Relaxed structures: Pnma Co2Si(100) on Cmc21 K2S3(010)

2 cells of Co2Si(100) on 1 of K2S3(010), with [001] along [100]; the film is strained by +4.2% and +0.4% in the plane and −1.2% along its normal. The learned potential PET-MAD placed the film on the substrate, for up to three pairs of terminations. DFT then relaxed up to 6 Å on each side of the interface, with the rest of the substrate held and the rest of the film rigid, and the same atoms of each slab alone.

The interface (40 Co, 16 K, 24 S and 20 Si atoms), relaxed in r2SCAN+rVV10:
100
Lattice="7.2722 0 0 0 7.3464 0 0 0 44.8" pbc="T T F"
S 0.013 2.17 7.084
S 1.71 1.093 7.614
S 5.565 1.124 7.595
K 7.266 5.798 7.894
K 3.621 3.394 8.512
K 3.641 7.344 9.933
K 0.001 2.008 10.136
S 5.591 4.847 10.574
S 1.674 4.85 10.576
S 7.267 6.008 11.039
S 3.635 2.368 11.989
S 1.973 1.186 12.44
S 5.3 1.186 12.44
K 3.636 5.715 12.988
K 0 3.683 13.288
K 0 0.01 14.756
K 3.636 2.042 15.055
S 1.973 4.859 15.604
S 5.3 4.859 15.604
S 3.636 6.037 16.055
S 0 2.363 16.925
S 1.663 1.186 17.376
S 5.609 1.186 17.376
K 0 5.715 17.924
K 3.636 3.683 18.224
K 3.636 0.01 19.691
K 0 2.042 19.991
S 1.663 4.859 20.54
S 5.609 4.859 20.54
S 0 6.052 20.978
S 3.641 2.351 21.842
S 1.987 1.137 22.246
S 5.296 1.143 22.27
K 7.216 3.605 22.981
K 3.659 5.743 22.995
K 0.064 7.269 24.497
K 3.69 2.134 24.904
S 5.554 4.818 25.304
S 0.892 2.898 25.807
S 2.869 6.586 26.303
Co 6.181 3.036 26.538
Co 4.932 6.463 26.739
Co 0.774 1.312 27.224
Co 0.813 4.555 27.222
Co 3.276 0.851 27.799
Si 5.72 1.068 27.803
Co 3.249 4.926 27.849
Si 5.708 4.73 27.952
Si 2.264 2.894 28.318
Si 1.859 6.575 28.476
Co 6.926 6.578 28.494
Co 7.137 2.923 28.716
Co 4.577 2.889 28.898
Co 4.568 6.574 29.158
Co 1.34 1.116 29.548
Co 1.328 4.687 29.55
Co 6.082 1.083 30.135
Si 3.716 1.08 30.213
Si 3.719 4.721 30.213
Co 6.098 4.72 30.193
Si 0.056 6.582 30.733
Co 2.467 6.576 30.838
Si 0.052 2.891 30.896
Co 2.477 2.901 30.862
Co 4.912 2.893 31.43
Co 4.958 6.577 31.49
Co 0.873 1.036 31.885
Co 0.878 4.763 31.882
Co 3.369 1.069 32.504
Co 3.369 4.742 32.504
Si 5.763 1.06 32.607
Si 5.763 4.733 32.607
Si 2.119 2.902 33.097
Si 2.119 6.575 33.097
Co 7 2.898 33.221
Co 7 6.571 33.221
Co 4.54 2.899 33.849
Co 4.54 6.572 33.849
Co 1.302 1.064 34.226
Co 1.302 4.737 34.226
Si 3.737 1.063 34.918
Co 6.118 1.061 34.875
Si 3.737 4.736 34.918
Co 6.118 4.734 34.875
Si 0.063 2.899 35.482
Co 2.485 2.9 35.485
Si 0.063 6.572 35.482
Co 2.485 6.573 35.485
Co 4.897 2.897 36.265
Co 4.897 6.571 36.265
Co 0.98 1.062 36.618
Co 0.98 4.735 36.618
Co 3.35 1.063 37.108
Co 3.35 4.736 37.108
Si 5.796 1.061 37.241
Si 5.796 4.734 37.241
Si 2.045 2.9 37.683
Co 7.036 2.898 37.742
Si 2.045 6.573 37.683
Co 7.036 6.571 37.742

The slab of Cmc21 K2S3(010) alone (16 K and 24 S atoms), relaxed in r2SCAN+rVV10:
40
Lattice="7.2722 0 0 0 7.3464 0 0 0 32" pbc="T T F"
S 0.013 2.17 6.601
S 1.71 1.093 7.131
S 5.565 1.124 7.112
K 7.266 5.798 7.411
K 3.621 3.394 8.029
K 3.641 7.344 9.45
K 0.001 2.008 9.653
S 5.591 4.847 10.091
S 1.674 4.85 10.093
S 7.267 6.008 10.556
S 3.635 2.368 11.507
S 1.973 1.186 11.957
S 5.3 1.186 11.957
K 3.636 5.715 12.505
K 0 3.683 12.805
K 0 0.01 14.273
K 3.636 2.042 14.572
S 1.973 4.859 15.121
S 5.3 4.859 15.121
S 3.636 6.037 15.572
S 0 2.363 16.442
S 1.663 1.186 16.893
S 5.609 1.186 16.893
K 0 5.715 17.441
K 3.636 3.683 17.741
K 3.636 0.01 19.208
K 0 2.042 19.508
S 1.663 4.859 20.057
S 5.609 4.859 20.057
S 0 6.048 20.5
S 3.636 2.344 21.46
S 1.962 1.173 21.913
S 5.311 1.176 21.911
K 3.638 5.708 22.382
K 0.008 3.678 22.591
K 7.267 7.091 24.044
K 3.633 2.141 24.629
S 1.93 4.789 24.839
S 5.357 4.767 24.822
S 3.654 5.804 25.445

The strained slab of Pnma Co2Si(100) alone (40 Co and 20 Si atoms), relaxed in r2SCAN+rVV10:
60
Lattice="7.2722 0 0 0 7.3464 0 0 0 24" pbc="T T F"
Co 4.644 2.902 6.617
Co 4.644 6.576 6.617
Co 0.837 1.065 6.869
Co 0.836 4.74 6.869
Si 5.783 1.066 7.393
Si 5.782 4.739 7.393
Si 2.033 2.902 7.616
Si 2.034 6.575 7.618
Co 3.373 1.066 7.67
Co 3.373 4.738 7.67
Co 6.955 2.902 8.121
Co 6.955 6.575 8.122
Co 4.513 2.902 8.832
Co 4.513 6.575 8.832
Co 1.29 1.066 9.118
Co 1.29 4.739 9.118
Co 6.079 1.065 9.766
Co 6.079 4.738 9.766
Si 3.692 1.066 9.934
Si 3.692 4.739 9.934
Si 0.061 2.902 10.351
Si 0.06 6.575 10.351
Co 2.423 2.903 10.474
Co 2.423 6.576 10.473
Co 4.958 2.9 11.136
Co 4.958 6.573 11.136
Co 0.838 1.065 11.496
Co 0.838 4.738 11.496
Co 3.35 1.071 12.146
Co 3.35 4.744 12.146
Si 5.744 1.062 12.249
Si 5.744 4.735 12.249
Si 2.1 2.904 12.739
Si 2.1 6.577 12.739
Co 6.981 2.9 12.863
Co 6.981 6.573 12.863
Co 4.521 2.901 13.491
Co 4.521 6.575 13.491
Co 1.284 1.066 13.868
Co 1.284 4.74 13.868
Co 6.099 1.063 14.517
Co 6.099 4.736 14.517
Si 3.718 1.065 14.56
Si 3.718 4.738 14.56
Si 0.044 2.901 15.123
Co 2.466 2.902 15.127
Si 0.044 6.574 15.123
Co 2.466 6.576 15.127
Co 4.878 2.9 15.907
Co 4.878 6.573 15.907
Co 0.961 1.064 16.259
Co 0.961 4.737 16.259
Co 3.331 1.065 16.749
Co 3.331 4.739 16.749
Si 5.777 1.063 16.883
Si 5.777 4.736 16.883
Si 2.027 2.902 17.324
Si 2.027 6.576 17.324
Co 7.017 2.9 17.384
Co 7.017 6.573 17.384

The interface (40 Co, 16 K, 24 S and 20 Si atoms), relaxed in r2SCAN+rVV10:
100
Lattice="7.2722 0 0 0 7.3464 0 0 0 44.8" pbc="T T F"
S 0.013 2.17 6.971
S 1.71 1.093 7.502
S 5.565 1.124 7.482
K 7.266 5.798 7.781
K 3.621 3.394 8.4
K 3.641 7.344 9.82
K 0.001 2.008 10.024
S 5.591 4.847 10.462
S 1.674 4.85 10.464
S 7.267 6.008 10.927
S 3.635 2.368 11.877
S 1.973 1.186 12.328
S 5.3 1.186 12.328
K 3.636 5.715 12.876
K 0 3.683 13.176
K 0 0.01 14.643
K 3.636 2.042 14.943
S 1.973 4.859 15.492
S 5.3 4.859 15.492
S 3.636 6.037 15.942
S 0 2.363 16.813
S 1.663 1.186 17.263
S 5.609 1.186 17.263
K 0 5.715 17.812
K 3.636 3.683 18.111
K 3.636 0.01 19.579
K 0 2.042 19.879
S 1.663 4.859 20.427
S 5.609 4.859 20.427
S 7.271 6.048 20.871
S 3.567 2.402 21.68
S 5.25 1.206 22.041
S 1.95 1.171 22.155
K 3.585 5.686 22.868
K 7.27 3.65 23.003
K 6.866 7.239 24.252
K 3.907 2.031 24.708
S 5.401 4.67 25.453
S 2.133 6.445 25.577
S 1.115 2.716 25.755
Co 1.585 4.652 26.614
Co 1.527 0.834 26.698
Co 4.128 4.576 27.296
Si 6.523 4.627 27.373
Co 4.201 0.912 27.519
Si 6.497 0.872 27.473
Si 2.979 2.731 27.869
Si 2.995 6.428 27.91
Co 0.562 2.77 27.958
Co 0.581 6.394 28.089
Co 5.438 2.784 28.58
Co 5.431 6.381 28.584
Co 2.125 0.904 29.017
Co 2.183 4.58 28.973
Si 4.58 0.913 29.746
Co 6.969 0.921 29.679
Si 4.537 4.579 29.704
Co 6.957 4.56 29.667
Si 0.945 2.749 30.25
Co 3.314 2.74 30.346
Si 0.924 6.413 30.289
Co 3.313 6.424 30.349
Co 5.8 2.746 30.95
Co 5.807 6.414 30.949
Co 1.726 0.914 31.39
Co 1.736 4.58 31.374
Co 4.226 0.906 31.993
Co 4.226 4.585 31.981
Si 6.609 0.907 32.096
Si 6.609 4.58 32.096
Si 2.972 2.744 32.607
Si 2.972 6.417 32.607
Co 0.578 2.752 32.714
Co 0.578 6.425 32.714
Co 5.381 2.747 33.315
Co 5.381 6.42 33.315
Co 2.144 0.908 33.737
Co 2.144 4.582 33.737
Si 4.567 0.91 34.392
Co 6.953 0.908 34.376
Si 4.567 4.583 34.392
Co 6.953 4.581 34.376
Si 0.965 2.745 34.954
Co 3.346 2.746 35.001
Si 0.965 6.418 34.954
Co 3.346 6.42 35.001
Co 5.813 2.745 35.657
Co 5.813 6.418 35.657
Co 1.845 0.909 36.16
Co 1.845 4.582 36.16
Co 4.236 0.91 36.613
Co 4.236 4.584 36.613
Si 6.556 0.909 36.988
Si 6.556 4.583 36.988
Co 0.58 2.745 37.211
Co 0.58 6.419 37.211
Si 2.96 2.748 37.276
Si 2.96 6.421 37.276
Co 5.304 2.747 37.839
Co 5.304 6.42 37.839

The strained slab of Pnma Co2Si(100) alone (40 Co and 20 Si atoms), relaxed in r2SCAN+rVV10:
60
Lattice="7.2722 0 0 0 7.3464 0 0 0 24" pbc="T T F"
Co 1.574 0.915 6.503
Co 1.575 4.589 6.503
Co 4.131 0.916 7.11
Si 6.521 0.915 7.059
Co 4.131 4.588 7.11
Si 6.521 4.589 7.059
Si 2.893 2.752 7.418
Si 2.894 6.425 7.419
Co 0.566 2.752 7.746
Co 0.566 6.425 7.747
Co 5.456 2.752 8.187
Co 5.455 6.425 8.187
Co 2.109 0.916 8.693
Co 2.109 4.589 8.693
Co 6.931 0.916 9.339
Co 6.931 4.589 9.339
Si 4.54 0.915 9.365
Si 4.54 4.589 9.365
Si 0.886 2.753 9.956
Co 3.267 2.752 9.97
Si 0.886 6.426 9.957
Co 3.267 6.425 9.97
Co 5.75 2.751 10.585
Co 5.75 6.424 10.585
Co 1.685 0.918 11.046
Co 1.685 4.591 11.046
Co 4.18 0.915 11.627
Co 4.18 4.588 11.627
Si 6.562 0.914 11.746
Si 6.562 4.587 11.746
Si 2.925 2.751 12.256
Si 2.925 6.424 12.256
Co 0.531 2.759 12.363
Co 0.531 6.432 12.363
Co 5.334 2.754 12.964
Co 5.334 6.427 12.964
Co 2.097 0.915 13.386
Co 2.097 4.589 13.386
Si 4.52 0.917 14.042
Co 6.907 0.915 14.026
Si 4.52 4.59 14.042
Co 6.907 4.588 14.026
Si 0.918 2.752 14.604
Si 0.918 6.426 14.604
Co 3.299 2.753 14.65
Co 3.299 6.426 14.65
Co 5.766 2.752 15.307
Co 5.766 6.425 15.307
Co 1.799 0.916 15.81
Co 1.799 4.589 15.81
Co 4.189 0.917 16.263
Co 4.189 4.591 16.263
Si 6.509 0.916 16.637
Si 6.509 4.59 16.637
Co 0.534 2.752 16.861
Si 2.913 2.755 16.925
Co 0.534 6.426 16.861
Si 2.913 6.428 16.925
Co 5.257 2.753 17.489
Co 5.257 6.427 17.489

The interface (40 Co, 16 K, 24 S and 20 Si atoms), relaxed in r2SCAN+rVV10:
100
Lattice="7.2722 0 0 0 7.3464 0 0 0 44.8" pbc="T T F"
S 0.013 2.17 7.007
S 1.71 1.093 7.538
S 5.565 1.124 7.519
K 7.266 5.798 7.818
K 3.621 3.394 8.436
K 3.641 7.344 9.857
K 0.001 2.008 10.06
S 5.591 4.847 10.498
S 1.674 4.85 10.5
S 7.267 6.008 10.963
S 3.635 2.368 11.913
S 1.973 1.186 12.364
S 5.3 1.186 12.364
K 3.636 5.715 12.912
K 0 3.683 13.212
K 0 0.01 14.679
K 3.636 2.042 14.979
S 1.973 4.859 15.528
S 5.3 4.859 15.528
S 3.636 6.037 15.978
S 0 2.363 16.849
S 1.663 1.186 17.299
S 5.609 1.186 17.299
K 0 5.715 17.848
K 3.636 3.683 18.148
K 3.636 0.01 19.615
K 0 2.042 19.915
S 1.663 4.859 20.463
S 5.609 4.859 20.463
S 0.001 6.046 20.898
S 3.672 2.4 21.731
S 2.001 1.177 22.057
S 5.299 1.158 22.116
K 7.196 3.568 23.006
K 3.758 5.674 23.029
K 0.275 7.165 24.109
K 3.053 2.049 24.775
S 1.743 4.74 25.399
S 5.074 0.012 25.565
S 5.371 3.791 25.589
Co 5.597 1.886 26.843
Co 5.569 5.593 26.939
Si 0.564 5.59 27.027
Si 0.567 1.872 27.103
Si 4.15 0.051 27.532
Co 1.816 3.726 27.523
Si 4.217 3.752 27.528
Co 1.821 0.073 27.743
Co 6.72 0.067 28.181
Co 6.698 3.732 28.174
Co 3.446 1.901 28.522
Co 3.416 5.58 28.58
Si 5.816 1.896 29.265
Co 0.968 1.955 29.297
Co 0.946 5.562 29.26
Si 5.815 5.577 29.3
Si 2.258 3.757 29.785
Si 2.199 0.077 29.905
Co 4.601 0.068 29.916
Co 4.611 3.735 29.922
Co 7.076 3.758 30.55
Co 7.098 0.081 30.558
Co 3.018 1.926 30.942
Co 3.011 5.573 30.959
Co 5.518 1.902 31.556
Co 5.518 5.582 31.57
Si 0.619 1.918 31.704
Si 0.625 5.584 31.695
Si 4.263 0.07 32.181
Si 4.263 3.743 32.181
Co 1.869 0.078 32.287
Co 1.869 3.751 32.287
Co 6.651 0.073 32.922
Co 6.651 3.746 32.922
Co 3.476 1.908 33.282
Co 3.476 5.581 33.282
Co 0.951 1.907 33.94
Co 0.951 5.58 33.94
Si 5.848 1.91 34.048
Si 5.848 5.583 34.048
Si 2.222 0.072 34.495
Si 2.222 3.745 34.495
Co 4.607 0.073 34.665
Co 4.607 3.746 34.665
Co 7.105 0.07 35.295
Co 7.105 3.744 35.295
Co 3.038 1.91 35.597
Co 3.038 5.583 35.597
Co 5.485 1.913 36.297
Co 5.485 5.586 36.297
Co 1.885 0.075 36.784
Si 0.551 1.913 36.755
Co 1.885 3.748 36.784
Si 0.551 5.586 36.755
Si 4.303 0.076 37.011
Si 4.303 3.749 37.011
Co 6.637 0.078 37.524
Co 6.637 3.751 37.524
Co 3.149 1.913 37.809
Co 3.149 5.587 37.809

The strained slab of Pnma Co2Si(100) alone (40 Co and 20 Si atoms), relaxed in r2SCAN+rVV10:
60
Lattice="7.2722 0 0 0 7.3464 0 0 0 24" pbc="T T F"
Co 5.539 1.897 6.611
Co 5.539 5.571 6.611
Si 0.534 1.898 6.671
Si 0.534 5.571 6.671
Si 4.315 0.061 7.085
Si 4.315 3.734 7.085
Co 1.863 0.061 7.256
Co 1.863 3.734 7.256
Co 6.774 0.061 7.758
Co 6.774 3.734 7.758
Co 3.411 1.897 8.09
Co 3.411 5.57 8.09
Co 0.988 1.898 8.875
Si 5.838 1.897 8.863
Co 0.988 5.571 8.875
Si 5.838 5.571 8.863
Si 2.245 0.061 9.434
Si 2.245 3.734 9.434
Co 4.619 0.061 9.483
Co 4.619 3.734 9.483
Co 7.107 0.062 10.129
Co 7.107 3.735 10.129
Co 3.046 1.898 10.507
Co 3.046 5.572 10.507
Co 5.533 1.895 11.136
Co 5.533 5.568 11.136
Si 0.636 1.899 11.28
Si 0.636 5.572 11.28
Si 4.281 0.057 11.753
Si 4.281 3.73 11.753
Co 1.887 0.065 11.86
Co 1.887 3.738 11.86
Co 6.67 0.06 12.494
Co 6.67 3.733 12.494
Co 3.494 1.895 12.855
Co 3.494 5.568 12.855
Co 0.97 1.894 13.513
Co 0.97 5.567 13.513
Si 5.866 1.897 13.621
Si 5.866 5.57 13.621
Si 2.24 0.059 14.067
Si 2.24 3.732 14.067
Co 4.626 0.06 14.238
Co 4.626 3.733 14.238
Co 7.123 0.058 14.868
Co 7.123 3.731 14.868
Co 3.056 1.897 15.17
Co 3.056 5.57 15.17
Co 5.503 1.9 15.87
Co 5.503 5.573 15.87
Si 0.569 1.9 16.328
Si 0.569 5.573 16.328
Co 1.903 0.062 16.357
Co 1.903 3.735 16.357
Si 4.321 0.063 16.584
Si 4.321 3.737 16.584
Co 6.655 0.065 17.096
Co 6.655 3.738 17.096
Co 3.167 1.901 17.381
Co 3.167 5.574 17.381
